Relaxed structures from a DFT study of SiHCl2 adsorbed on Si-terminated C54-TiSi2(111) precovered with 4.4 CH3CH(CH3)O per nm²

They can include metastable forms and reference structures, such as a clean host or a free molecule. Learned potentials proposed many of the starting structures, and made any amorphous part.

A slab (C18Cl2H43O6Si49Ti24), relaxed in rev-vdW-DF2 with the first 30 atoms held:
142
Lattice="11.8869 0 0 -3.2621 11.4608 0 0 0 25" pbc="T T F"
Si 0.07 2.651 6
Si 6.014 2.651 6
Si 2.945 6.471 6
Si 8.889 6.471 6
Si -0.123 10.292 6
Si 5.82 10.292 6
Si 3.042 1.896 6.934
Si 8.986 1.896 6.934
Si -0.026 5.716 6.934
Si 5.917 5.716 6.934
Si 2.849 9.536 6.934
Si 8.792 9.536 6.934
Ti 5.072 0.384 7.256
Ti 11.016 0.384 7.256
Ti 2.004 4.204 7.256
Ti 7.947 4.204 7.256
Ti -1.065 8.024 7.256
Ti 4.879 8.024 7.256
Ti -0.968 3.448 8.19
Ti 4.975 3.448 8.19
Ti 1.907 7.269 8.19
Ti 7.85 7.269 8.19
Ti -1.162 11.089 8.19
Ti 4.782 11.089 8.19
Si 1.062 1.936 8.512
Si 7.005 1.936 8.512
Si 3.937 5.757 8.512
Si 9.88 5.757 8.512
Si 0.868 9.577 8.512
Si 6.812 9.577 8.512
Si 3.981 1.192 9.449
Si 9.919 1.199 9.44
Si 6.851 5.011 9.44
Si 0.913 5.039 9.453
Si -2.127 8.863 9.468
Si 3.833 8.862 9.459
Si 2.927 3.445 9.695
Si 8.862 3.443 9.693
Si 5.803 7.27 9.726
Si 8.658 11.098 9.726
Si -0.151 7.309 9.763
Si 2.732 11.084 9.764
Si 8.711 6.468 10.44
Si 2.847 6.511 10.53
Si -0.084 2.706 10.552
Si 5.876 2.686 10.551
Si 5.746 10.368 10.656
Si -0.16 10.361 10.762
Ti 1.952 1.233 11.105
Ti 7.9 1.221 11.096
Ti -1.081 5.02 11.127
Ti 4.862 4.963 11.085
Ti 7.749 8.775 11.119
Ti 1.865 8.792 11.193
Ti 1.936 4.213 11.858
Ti 7.808 4.216 11.857
Ti 4.802 8.083 11.892
Ti 4.966 0.368 12.017
Ti 10.865 0.407 11.976
Si -2.248 10.389 12.033
Si 0.869 6.495 12.143
Ti -1.081 8.099 12.097
Si 3.961 2.705 12.187
Si 9.863 2.779 12.18
Si 3.819 10.367 12.204
Si 6.641 6.47 12.265
Si 8.976 6.457 12.718
Si 3.202 6.363 12.87
Si 0.294 2.547 13.011
Si 6.264 2.507 13.078
Si 6.303 9.51 13.412
Si 1.194 9.322 13.723
O 6.604 11.206 13.678
O 0.921 11.037 13.833
O -0.376 8.596 14.189
H 1.585 0.367 14.315
H 3.744 1.437 14.507
H 9.341 1.54 14.491
H 8.595 4.054 14.616
H -1.304 5.923 14.56
O 6.395 2.476 14.759
H 0.681 5.19 14.773
H 4.157 11.382 14.81
C 3.658 0.427 14.931
C 9.509 0.525 14.889
Si 0.813 3.738 15.045
H 7.768 7.343 14.972
O 6.649 9.063 14.974
O 2.038 9.095 15.12
C 2.199 0.129 15.195
H 6.161 4.487 15.163
H 5.378 6.664 15.269
H 9.484 7.104 15.336
H 0.629 7.167 15.29
H 11.568 0.946 15.376
H 2.587 6.4 15.356
C -1.413 6.646 15.379
C -0.328 7.691 15.371
H 3.98 8.513 15.359
H -1.229 10.537 15.446
C 8.243 0.016 15.534
Cl 2.836 3.592 15.616
C 6.69 3.618 15.595
C 8.183 3.903 15.629
C 7.12 7.907 15.665
C 10.678 0.512 15.845
C 3.037 8.463 15.929
H 5.557 0.536 15.955
H 1.86 0.748 16.039
H 5.16 10.513 16.019
H 8.733 3.075 16.1
C 5.992 7.007 16.115
C 4.5 0.375 16.186
H 8.387 4.813 16.214
H 7.637 10.946 16.154
H 7.928 0.746 16.294
H -1.334 6.08 16.32
C 2.723 7.009 16.261
H 6.407 6.132 16.631
H 8.679 9.108 16.567
H 10.436 1.11 16.734
C -0.376 8.466 16.681
H 0.404 9.223 16.736
H 1.112 10.898 16.733
H 4.164 1.194 16.839
H 3.552 6.564 16.824
H 5.362 7.544 16.833
H -1.349 8.946 16.83
Cl -0.199 3.551 16.899
H 1.829 6.921 16.892
C 7.9 8.402 16.874
H 5.077 3.22 17.008
C 6.165 3.345 16.998
H 3.307 10.309 17.083
C 3.18 9.236 17.243
H 6.628 2.433 17.406
H 8.369 7.566 17.414
H -0.231 7.757 17.512
H 7.218 8.922 17.565
H 6.422 4.179 17.669
H 4.056 8.865 17.797
H 2.299 9.078 17.883

A slab (C18Cl2H43O6Si49Ti24), relaxed in rev-vdW-DF2 with the first 30 atoms held:
142
Lattice="11.8869 0 0 -3.2621 11.4608 0 0 0 25" pbc="T T F"
Si 0.07 2.651 6
Si 6.014 2.651 6
Si 2.945 6.471 6
Si 8.889 6.471 6
Si -0.123 10.292 6
Si 5.82 10.292 6
Si 3.042 1.896 6.934
Si 8.986 1.896 6.934
Si -0.026 5.716 6.934
Si 5.917 5.716 6.934
Si 2.849 9.536 6.934
Si 8.792 9.536 6.934
Ti 5.072 0.384 7.256
Ti 11.016 0.384 7.256
Ti 2.004 4.204 7.256
Ti 7.947 4.204 7.256
Ti -1.065 8.024 7.256
Ti 4.879 8.024 7.256
Ti -0.968 3.448 8.19
Ti 4.975 3.448 8.19
Ti 1.907 7.269 8.19
Ti 7.85 7.269 8.19
Ti -1.162 11.089 8.19
Ti 4.782 11.089 8.19
Si 1.062 1.936 8.512
Si 7.005 1.936 8.512
Si 3.937 5.757 8.512
Si 9.88 5.757 8.512
Si 0.868 9.577 8.512
Si 6.812 9.577 8.512
Si 3.976 1.212 9.442
Si 9.925 1.192 9.44
Si 6.859 5.012 9.449
Si 3.832 8.856 9.44
Si 0.898 5.03 9.454
Si -2.11 8.846 9.457
Si 2.914 3.469 9.71
Si 8.877 3.455 9.715
Si -0.137 7.281 9.729
Si 5.811 7.273 9.7
Si 2.724 11.091 9.737
Si 8.657 11.068 9.723
Si -0.096 2.704 10.512
Si 2.814 6.479 10.506
Si 5.918 2.689 10.595
Si 8.767 6.495 10.575
Si 5.735 10.345 10.707
Si -0.192 10.37 10.7
Ti 7.765 8.784 11.045
Ti 1.93 1.215 11.085
Ti 7.922 1.187 11.071
Ti 4.889 5.003 11.13
Ti 1.83 8.79 11.061
Ti -1.073 4.99 11.188
Ti 10.879 0.334 11.946
Ti 7.796 4.188 11.889
Ti -1.135 8.061 11.914
Ti 4.854 8.084 11.871
Ti 4.95 0.367 11.975
Ti 1.921 4.22 11.958
Si 3.945 2.684 12.075
Si 9.797 2.679 12.224
Si -2.168 10.344 12.171
Si 3.763 10.383 12.215
Si 0.795 6.523 12.261
Si 6.871 6.548 12.275
Si 3.137 6.523 12.825
Si 0.222 2.448 12.904
Si 9.178 6.232 13.076
Si 6.009 2.954 13.274
Si 0.284 9.396 13.545
Si 5.76 9.545 13.678
O 0.805 11.045 13.709
O 6.882 10.838 13.789
H 11.212 0.882 14.628
H 4.073 1.435 14.572
Cl 2.524 3.972 14.646
O 9.592 6.037 14.694
H 1.81 0.579 14.791
H 8.802 1.442 14.755
C 3.951 0.411 14.941
O 5.524 2.995 14.89
Si 0.455 3.559 14.948
C 10.498 0.14 15.022
H -0.197 4.89 15.009
H 5.17 6.709 15.111
O 0.751 8.926 15.072
H 6.06 0.226 15.344
H 1.804 6.535 15.327
H 7.763 7.937 15.338
O 5.495 9.336 15.296
H 3.542 8.632 15.37
C 2.57 0.29 15.536
H -0.591 7.392 15.477
H 8.771 10.188 15.534
C 9.296 0.875 15.559
H 6.124 4.78 15.731
H 7.857 5.514 15.678
H 8.043 3.225 15.846
C 5.103 0.094 15.874
C 8.771 6.098 15.872
H -0.907 10.736 15.884
H 8.571 0.187 16.011
C 5.953 3.736 16.047
C 0.253 7.908 15.966
C 4.471 8.572 15.968
C 7.977 10.757 16.034
C 4.908 7.122 16.097
C 8.396 7.54 16.144
H 9.302 8.154 16.205
H 9.634 1.584 16.329
C 1.357 6.911 16.258
H 1.777 10.531 16.251
H 2.484 0.977 16.392
H 4.099 6.511 16.519
C 7.237 3.138 16.586
H 7.312 10.067 16.561
H 5.084 0.795 16.72
H 7.086 2.073 16.813
H 3.93 4.174 16.755
H 9.808 4.432 16.819
H 0.965 6.054 16.827
H 5.781 7.043 16.761
H 8.447 11.435 16.762
H 2.143 7.386 16.86
Cl 0.355 2.866 16.962
C 9.542 5.475 17.026
C 4.862 3.724 17.112
H 7.848 7.64 17.094
H -1.054 9.24 17.139
H -1.417 6.029 17.214
H 3.941 10.268 17.231
C -0.191 8.573 17.269
C 4.263 9.223 17.331
H 4.643 2.697 17.441
H 7.55 3.647 17.508
H 0.638 9.163 17.688
H 8.936 5.503 17.945
H 3.5 8.681 17.909
H 5.204 9.2 17.902
H 5.207 4.294 17.988
H -0.469 7.808 18.008

A slab (C18Cl2H43O6Si49Ti24), relaxed in rev-vdW-DF2 with the first 30 atoms held:
142
Lattice="11.8869 0 0 -3.2621 11.4608 0 0 0 25" pbc="T T F"
Si 0.07 2.651 6
Si 6.014 2.651 6
Si 2.945 6.471 6
Si 8.889 6.471 6
Si -0.123 10.292 6
Si 5.82 10.292 6
Si 3.042 1.896 6.934
Si 8.986 1.896 6.934
Si -0.026 5.716 6.934
Si 5.917 5.716 6.934
Si 2.849 9.536 6.934
Si 8.792 9.536 6.934
Ti 5.072 0.384 7.256
Ti 11.016 0.384 7.256
Ti 2.004 4.204 7.256
Ti 7.947 4.204 7.256
Ti -1.065 8.024 7.256
Ti 4.879 8.024 7.256
Ti -0.968 3.448 8.19
Ti 4.975 3.448 8.19
Ti 1.907 7.269 8.19
Ti 7.85 7.269 8.19
Ti -1.162 11.089 8.19
Ti 4.782 11.089 8.19
Si 1.062 1.936 8.512
Si 7.005 1.936 8.512
Si 3.937 5.757 8.512
Si 9.88 5.757 8.512
Si 0.868 9.577 8.512
Si 6.812 9.577 8.512
Si 3.976 1.211 9.443
Si 9.925 1.192 9.441
Si 6.86 5.014 9.449
Si 3.833 8.856 9.44
Si 0.898 5.031 9.453
Si -2.11 8.845 9.458
Si 2.913 3.47 9.708
Si 8.878 3.456 9.714
Si -0.136 7.281 9.731
Si 5.811 7.273 9.701
Si 2.725 11.091 9.738
Si 8.658 11.068 9.724
Si -0.095 2.704 10.511
Si 2.816 6.479 10.507
Si 5.917 2.691 10.588
Si 8.769 6.497 10.575
Si 5.735 10.348 10.708
Si -0.192 10.369 10.701
Ti 7.764 8.785 11.044
Ti 1.93 1.214 11.085
Ti 7.92 1.19 11.075
Ti 4.891 5.002 11.131
Ti 1.832 8.789 11.061
Ti -1.071 4.99 11.186
Ti 10.882 0.337 11.946
Ti 7.797 4.189 11.886
Ti -1.135 8.059 11.918
Ti 4.857 8.085 11.873
Ti 4.953 0.367 11.976
Ti 1.924 4.22 11.957
Si 3.944 2.683 12.071
Si 9.797 2.681 12.222
Si -2.166 10.345 12.172
Si 3.765 10.382 12.216
Si 0.796 6.523 12.263
Si 6.875 6.548 12.275
Si 3.139 6.523 12.826
Si 0.22 2.457 12.904
Si 9.183 6.227 13.079
Si 6.023 2.921 13.256
Si 0.299 9.389 13.543
Si 5.77 9.548 13.677
O 0.81 11.042 13.71
O 6.889 10.845 13.786
H 11.208 0.898 14.619
H 4.083 1.429 14.576
Cl 2.535 3.96 14.643
H 8.793 1.442 14.746
O 9.586 5.981 14.693
H 1.823 0.568 14.811
C 3.965 0.404 14.945
O 5.559 2.961 14.878
Si 0.461 3.57 14.947
C 10.499 0.154 15.017
H -0.17 4.912 15.007
H 5.204 6.709 15.123
O 0.784 8.914 15.065
H 6.077 0.218 15.33
H 1.866 6.537 15.331
H 7.813 7.966 15.274
O 5.513 9.342 15.297
H 3.57 8.617 15.388
C 2.589 0.281 15.55
H -0.541 7.367 15.477
H 8.785 10.218 15.537
C 9.293 0.882 15.551
H 6.128 4.773 15.677
H 7.848 5.568 15.725
H 8.081 3.266 15.819
C 5.125 0.088 15.868
C 8.784 6.128 15.877
H -0.883 10.726 15.9
H 8.575 0.192 16.009
C 5.98 3.733 16.016
C 0.298 7.894 15.963
C 4.504 8.571 15.98
C 7.985 10.782 16.033
C 4.96 7.127 16.111
C 8.456 7.593 16.083
H 9.379 8.183 16.088
H 1.802 10.525 16.247
H 9.629 1.598 16.315
C 1.412 6.908 16.259
H 2.507 0.966 16.408
C 7.278 3.171 16.56
H 4.168 6.51 16.557
H 7.324 10.088 16.563
H 5.115 0.79 16.713
H 3.951 4.138 16.732
H 11.71 0.007 16.758
H 7.148 2.107 16.803
H 1.026 6.049 16.828
H 5.849 7.064 16.755
H 9.795 4.479 16.876
H 2.19 7.392 16.864
Cl 0.351 2.883 16.961
C 9.551 5.534 17.048
H 7.936 7.757 17.04
C 4.897 3.719 17.09
H -1.024 9.211 17.139
H -1.395 6.075 17.21
H 3.963 10.265 17.239
C -0.149 8.56 17.265
C 4.299 9.224 17.341
H 4.709 2.695 17.445
H 7.579 3.7 17.475
H 0.674 9.165 17.675
H 3.546 8.676 17.927
H 5.244 9.214 17.906
H 5.236 4.317 17.95
H 8.952 5.607 17.97
H -0.408 7.795 18.012

A slab (C18Cl2H43O6Si49Ti24), relaxed in rev-vdW-DF2 with the first 30 atoms held:
142
Lattice="11.8869 0 0 -3.2621 11.4608 0 0 0 25" pbc="T T F"
Si 0.07 2.651 6
Si 6.014 2.651 6
Si 2.945 6.471 6
Si 8.889 6.471 6
Si -0.123 10.292 6
Si 5.82 10.292 6
Si 3.042 1.896 6.934
Si 8.986 1.896 6.934
Si -0.026 5.716 6.934
Si 5.917 5.716 6.934
Si 2.849 9.536 6.934
Si 8.792 9.536 6.934
Ti 5.072 0.384 7.256
Ti 11.016 0.384 7.256
Ti 2.004 4.204 7.256
Ti 7.947 4.204 7.256
Ti -1.065 8.024 7.256
Ti 4.879 8.024 7.256
Ti -0.968 3.448 8.19
Ti 4.975 3.448 8.19
Ti 1.907 7.269 8.19
Ti 7.85 7.269 8.19
Ti -1.162 11.089 8.19
Ti 4.782 11.089 8.19
Si 1.062 1.936 8.512
Si 7.005 1.936 8.512
Si 3.937 5.757 8.512
Si 9.88 5.757 8.512
Si 0.868 9.577 8.512
Si 6.812 9.577 8.512
Si 3.98 1.193 9.436
Si 0.907 5.015 9.448
Si 6.848 5.039 9.442
Si 3.821 8.847 9.441
Si -2.103 8.852 9.444
Si 9.935 1.194 9.452
Si 2.914 3.467 9.698
Si 8.882 3.453 9.719
Si -0.129 7.271 9.704
Si 5.789 7.29 9.712
Si 2.719 11.081 9.725
Si 8.666 11.076 9.744
Si 5.888 2.73 10.485
Si 8.773 6.485 10.518
Si -0.068 2.678 10.628
Si 2.82 6.495 10.606
Si 5.746 10.332 10.725
Si -0.195 10.357 10.698
Ti 1.812 8.793 11.023
Ti 1.966 1.185 11.058
Ti 7.898 1.193 11.063
Ti -1.065 5 11.127
Ti 7.788 8.781 11.052
Ti 4.865 5.001 11.173
Ti 1.843 4.197 11.888
Ti 7.816 4.244 11.909
Ti 4.733 8.022 11.905
Ti -1.115 8.066 11.875
Ti 10.882 0.344 11.972
Ti 4.951 0.352 11.973
Si 3.857 2.693 12.096
Si 9.848 2.7 12.22
Si 6.734 6.568 12.211
Si 3.766 10.348 12.182
Si -2.137 10.376 12.194
Si 0.921 6.542 12.263
Si 6.191 2.542 12.807
Si 9.077 6.435 12.87
Si 3.191 6.272 13.217
Si 0.052 3.068 13.345
Si 0.187 9.382 13.539
Si 5.909 9.306 13.683
O 6.866 10.746 13.673
O 0.893 10.945 13.727
H 11.009 0.954 14.417
H 3.989 3.268 14.472
Si 8.001 4.014 14.462
H 4.465 1.292 14.6
C 10.515 0.082 14.877
H 2.082 0.819 14.918
H 8.522 0.904 14.905
O 3.118 5.913 14.87
C 4.185 0.3 14.977
O -0.222 3.022 15.007
H 9.262 3.486 15.034
H -0.222 6.911 15.136
O 0.388 8.897 15.104
H -2.823 10.408 15.079
O 6.088 9.03 15.289
H 2.481 3.473 15.377
C 3.568 3.596 15.429
H 2.963 11.21 15.379
H 4.989 5.211 15.452
H -2.241 8.305 15.524
C 2.815 0.362 15.6
C 9.297 0.582 15.614
Cl 6.703 2.76 15.7
C 3.925 5.043 15.698
Cl 7.718 5.787 15.661
H 3.406 8.787 15.654
C 8.284 10.836 15.723
C -0.156 7.774 15.828
H 0.889 4.537 15.902
H 5.303 7.217 15.875
H -0.788 10.826 15.897
C 2.003 11.274 15.911
H 10.383 5.239 15.971
H 9.577 1.46 16.215
H 3.972 2.952 16.22
C 0.116 3.798 16.182
C 5.408 8.235 16.276
H 7.85 10.04 16.333
H 1.751 10.297 16.332
H 5.617 11.278 16.279
H 0.132 0.119 16.38
C -1.539 8.124 16.351
H 2.879 0.974 16.51
H 1.794 7.184 16.517
C 4.05 8.851 16.543
H 5.384 0.541 16.727
C -1.105 4.532 16.706
H 4.172 9.906 16.824
H 1.499 2.28 16.92
C 0.828 7.474 16.943
H 9.983 3.825 16.973
H -1.939 7.298 16.955
H -1.489 9.022 16.987
C 3.697 5.348 17.174
C 0.636 2.857 17.261
H 7.292 7.884 17.31
H 3.87 6.398 17.42
H 3.54 8.348 17.375
H 2.67 5.087 17.471
C 6.269 8.214 17.532
H -0.161 2.158 17.559
H -0.834 5.088 17.616
H 0.463 6.658 17.58
H 0.959 8.367 17.575
H 4.394 4.737 17.768
H 6.309 9.216 17.988
H 0.934 3.433 18.15
H 5.839 7.519 18.269

A slab (C18Cl2H43O6Si49Ti24), relaxed in rev-vdW-DF2 with the first 30 atoms held:
142
Lattice="11.8869 0 0 -3.2621 11.4608 0 0 0 25" pbc="T T F"
Si 0.07 2.651 6
Si 6.014 2.651 6
Si 2.945 6.471 6
Si 8.889 6.471 6
Si -0.123 10.292 6
Si 5.82 10.292 6
Si 3.042 1.896 6.934
Si 8.986 1.896 6.934
Si -0.026 5.716 6.934
Si 5.917 5.716 6.934
Si 2.849 9.536 6.934
Si 8.792 9.536 6.934
Ti 5.072 0.384 7.256
Ti 11.016 0.384 7.256
Ti 2.004 4.204 7.256
Ti 7.947 4.204 7.256
Ti -1.065 8.024 7.256
Ti 4.879 8.024 7.256
Ti -0.968 3.448 8.19
Ti 4.975 3.448 8.19
Ti 1.907 7.269 8.19
Ti 7.85 7.269 8.19
Ti -1.162 11.089 8.19
Ti 4.782 11.089 8.19
Si 1.062 1.936 8.512
Si 7.005 1.936 8.512
Si 3.937 5.757 8.512
Si 9.88 5.757 8.512
Si 0.868 9.577 8.512
Si 6.812 9.577 8.512
Si 3.984 1.203 9.446
Si 9.916 1.171 9.443
Si 0.904 5.014 9.447
Si 6.85 5.023 9.449
Si -2.113 8.868 9.436
Si 3.798 8.864 9.436
Si 2.917 3.447 9.722
Si 8.867 3.434 9.698
Si -0.149 7.284 9.701
Si 5.77 7.295 9.741
Si 8.656 11.093 9.729
Si 2.73 11.099 9.757
Si -0.088 2.702 10.518
Si 2.776 6.451 10.459
Si 8.784 6.509 10.489
Si 5.878 2.702 10.567
Si -0.193 10.362 10.691
Si 5.733 10.343 10.757
Ti 1.948 1.219 11.072
Ti 7.902 1.209 11.096
Ti -1.114 4.984 11.065
Ti 4.84 4.978 11.078
Ti 1.816 8.758 11.106
Ti 7.778 8.778 11.071
Ti 7.852 4.218 11.856
Ti -1.168 8.098 11.865
Ti 10.874 0.339 11.979
Ti 4.934 0.367 11.982
Ti 1.914 4.243 11.952
Si 6.769 6.515 12.114
Ti 4.869 8.105 12.099
Si 4.005 2.738 12.21
Si 9.859 2.724 12.207
Si 0.693 6.508 12.212
Si -2.187 10.363 12.16
Si 3.75 10.402 12.248
Si 0.317 2.406 12.839
Si 9.075 6.41 12.831
Si 2.979 6.577 12.768
Si 6.358 2.428 13.082
Si 0.049 9.465 13.578
O 0.723 11.044 13.739
O 6.788 10.968 13.823
O 1.133 3.484 13.918
Si 5.677 9.626 13.977
H 5.151 5.118 14.095
Si 5.151 6.605 14.211
H -1.227 4.901 14.425
H 11.416 0.848 14.506
H 4.314 1.399 14.595
O 6.646 2.276 14.738
H 1.183 5.255 14.937
H -2.709 10.278 14.947
C 10.739 0.113 14.984
C 4.045 0.408 14.982
H 1.927 0.849 14.973
C 0.743 4.26 15.111
H 6.812 4.306 15.124
H 9.217 1.603 15.187
H -0.01 6.962 15.17
H 9.56 7.947 15.2
O 0.156 9.021 15.174
H 10.677 3.355 15.308
C -0.76 4.356 15.258
H 2.809 11.199 15.319
H 4.421 3.543 15.425
Cl 6.876 6.793 15.556
O 5.417 9.675 15.596
C 8.355 10.531 15.63
C 2.703 0.492 15.666
C 6.57 3.383 15.674
Cl 3.529 6.635 15.736
C 9.778 0.914 15.834
C -0.253 7.807 15.84
H 7.806 9.611 15.838
C 1.875 11.348 15.878
C -1.744 7.825 16.122
H -0.848 10.985 16.087
H 2.466 3.514 16.188
C 5.162 3.497 16.238
H -1.003 4.881 16.194
C 1.388 3.639 16.333
H 1.558 10.406 16.333
H 9.052 0.296 16.366
H 8.616 3.299 16.41
H 2.787 1.216 16.489
H 10.35 1.504 16.569
H 0.933 2.663 16.564
H 9.831 6.88 16.593
H -3.104 10.909 16.57
H 5.344 0.616 16.673
C 7.59 3.212 16.787
H 5.064 4.42 16.828
H 5.151 8.045 16.834
H -1.987 8.646 16.814
H 4.928 2.642 16.89
C 5.238 9.13 16.937
H 3.106 9.365 16.879
H 1.615 7.71 16.954
C 0.535 7.701 17.137
H 1.237 4.306 17.197
H 7.473 2.235 17.281
H 7.437 4.004 17.537
C 3.944 9.656 17.517
H 7.317 8.874 17.579
H 3.958 10.751 17.621
H 0.279 6.764 17.657
H 0.276 8.54 17.802
C 6.408 9.41 17.874
H 6.631 10.482 17.971
H 3.789 9.213 18.512
H 6.119 9.036 18.868

A slab (C18H42O6Si48Ti24), relaxed in rev-vdW-DF2 with the first 30 atoms held:
138
Lattice="11.8869 0 0 -3.2621 11.4608 0 0 0 25" pbc="T T F"
Si 0.07 2.651 6
Si 6.014 2.651 6
Si 2.945 6.471 6
Si 8.889 6.471 6
Si -0.123 10.292 6
Si 5.82 10.292 6
Si 3.042 1.896 6.934
Si 8.986 1.896 6.934
Si -0.026 5.716 6.934
Si 5.917 5.716 6.934
Si 2.849 9.536 6.934
Si 8.792 9.536 6.934
Ti 5.072 0.384 7.256
Ti 11.016 0.384 7.256
Ti 2.004 4.204 7.256
Ti 7.947 4.204 7.256
Ti -1.065 8.024 7.256
Ti 4.879 8.024 7.256
Ti -0.968 3.448 8.19
Ti 4.975 3.448 8.19
Ti 1.907 7.269 8.19
Ti 7.85 7.269 8.19
Ti -1.162 11.089 8.19
Ti 4.782 11.089 8.19
Si 1.062 1.936 8.512
Si 7.005 1.936 8.512
Si 3.937 5.757 8.512
Si 9.88 5.757 8.512
Si 0.868 9.577 8.512
Si 6.812 9.577 8.512
Si 3.981 1.206 9.437
Si -2.116 8.85 9.448
Si 3.835 8.862 9.44
Si 9.928 1.19 9.469
Si 0.924 5.019 9.452
Si 6.864 5.017 9.454
Si 8.874 3.447 9.719
Si 2.929 3.463 9.705
Si -0.144 7.269 9.708
Si 5.804 7.274 9.71
Si 2.718 11.092 9.729
Si 8.668 11.082 9.746
Si -0.07 2.693 10.518
Si 5.862 2.696 10.542
Si 2.842 6.49 10.535
Si 8.765 6.506 10.571
Si -0.202 10.361 10.679
Si 5.735 10.36 10.717
Ti 1.827 8.785 11.05
Ti 7.771 8.795 11.04
Ti 1.957 1.203 11.064
Ti 7.873 1.215 11.135
Ti -1.078 4.991 11.126
Ti 4.897 4.996 11.146
Ti 1.898 4.233 11.882
Ti 7.814 4.224 11.865
Ti -1.158 8.053 11.887
Ti 4.822 8.061 11.897
Ti 10.888 0.347 11.994
Ti 4.921 0.368 11.976
Si 3.912 2.728 12.178
Si 9.77 2.699 12.241
Si 0.797 6.514 12.201
Si -2.155 10.348 12.181
Si 3.73 10.361 12.181
Si 6.887 6.564 12.283
Si 0.232 2.586 12.856
Si 3.147 6.415 12.883
Si 6.175 2.579 13.075
Si 9.228 6.243 13.08
Si 0.401 9.377 13.436
Si 5.65 9.565 13.717
O 0.824 11.046 13.724
O 6.818 10.838 13.778
H 11.48 0.589 14.608
H 4.037 1.4 14.628
H 1.747 0.475 14.657
O 9.697 6.021 14.673
O 6.239 2.521 14.76
H 3.943 3.999 14.95
H -0.16 7.004 14.909
O 0.924 8.788 14.913
C 3.878 0.367 14.963
H 9.261 1.591 15.047
C 7.413 11.411 15.017
H 8.521 4.386 15.164
H 8.699 9.688 15.244
O 5.313 9.537 15.333
H 6.361 4.491 15.389
H 2.295 6.587 15.438
H 5.138 6.846 15.417
C 2.458 0.217 15.455
H 3.432 8.693 15.54
H 5.933 0.14 15.576
H -0.964 3.865 15.582
C 0.403 7.637 15.616
C 9.684 0.844 15.736
C 5.927 3.533 15.737
C 9.167 5.134 15.667
H -1 10.656 15.801
C 4.423 3.731 15.904
C 8.063 10.334 15.87
C 4.926 0.001 15.993
H 7.518 6.447 16.101
C 4.378 8.763 16.106
H 8.865 0.264 16.176
C 1.548 6.833 16.206
H 2.294 0.904 16.302
H 3.942 2.824 16.299
C 10.327 4.406 16.333
H -1.452 8.562 16.277
H 1.539 10.426 16.323
C 4.957 7.382 16.362
H 7.32 9.715 16.383
H 10.214 1.379 16.539
H 4.237 4.546 16.618
H 1.168 5.886 16.618
C 8.348 5.971 16.638
H 8.7 10.819 16.624
C -0.538 8.132 16.707
H -0.905 5.121 16.85
H 4.82 0.668 16.861
H 7.665 2.981 16.922
H 5.907 7.482 16.906
C 6.581 3.11 17.046
H 4.273 6.783 16.979
H 2.038 7.39 17.019
H 9.954 3.686 17.076
H 8.974 6.765 17.067
H 3.823 10.539 17.239
H -0.034 8.893 17.324
H 6.163 2.152 17.384
H -0.83 7.302 17.366
C 4.157 9.51 17.417
H 7.941 5.367 17.46
H 6.396 3.858 17.831
H 3.395 9 18.025
H 5.094 9.54 17.995
